Relaxed crystal structures

Rb2TeI6 (P4/mnc), relaxed in r2SCAN+rVV10:
{"group": "P4/mnc", "cell": {"a": 7.94, "c": 12.163}, "sites": [["Rb", "4d", 0, 0.5, 0.25], ["Te", "2a", 0, 0, 0], ["I", "4e", 0, 0, 0.2432], ["I", "8h", 0.2051, 0.3095, 0]]}

NaSc2I6 (P312), relaxed in r2SCAN+rVV10:
{"group": "P312", "cell": {"a": 7.474, "c": 6.833}, "sites": [["Sc", "1a", 0, 0, 0], ["Sc", "1b", 0, 0, 0.5], ["Na", "1e", "2/3", "1/3", 0], ["I", "6l", 0.3103, 0.9868, 0.252]]}

LiSc2I6 (P-31m), relaxed in r2SCAN+rVV10:
{"group": "P-31m", "cell": {"a": 7.297, "c": 13.501}, "sites": [["Sc", "1a", 0, 0, 0], ["Sc", "2e", 0, 0, 0.2552], ["Sc", "1b", 0, 0, 0.5], ["Li", "2c", "1/3", "2/3", 0], ["I", "6k", 0.3306, 0, 0.1239], ["I", "6k", 0.6784, 0, 0.3733]]}

In2HfI6 (P21/c), relaxed in r2SCAN+rVV10:
{"group": "P2_1/n", "cell": {"a": 7.654, "b": 8.326, "c": 10.982, "beta": 91.49}, "sites": [["In", "4e", 0.9696, 0.5989, 0.2614], ["Hf", "2a", 0, 0, 0], ["I", "4e", 0.1011, 0.9851, 0.2503], ["I", "4e", 0.3065, 0.1828, 0.9535], ["I", "4e", 0.1785, 0.7076, 0.9542]]}

In2HfI6 (P21/c), relaxed in LDA:
{"group": "P2_1/n", "cell": {"a": 7.411, "b": 8.24, "c": 10.487, "beta": 91.35}, "sites": [["In", "4e", 0.9705, 0.6036, 0.2564], ["Hf", "2a", 0, 0, 0], ["I", "4e", 0.106, 0.9827, 0.2574], ["I", "4e", 0.3144, 0.1782, 0.9504], ["I", "4e", 0.1755, 0.7057, 0.9506]]}

In2HfI6 (P-31m), relaxed in LDA:
{"group": "P-31m", "cell": {"a": 7.367, "c": 7.341}, "sites": [["Hf", "1a", 0, 0, 0], ["In", "2d", "1/3", "2/3", 0.5], ["I", "6k", 0.3155, 0, 0.2133]]}
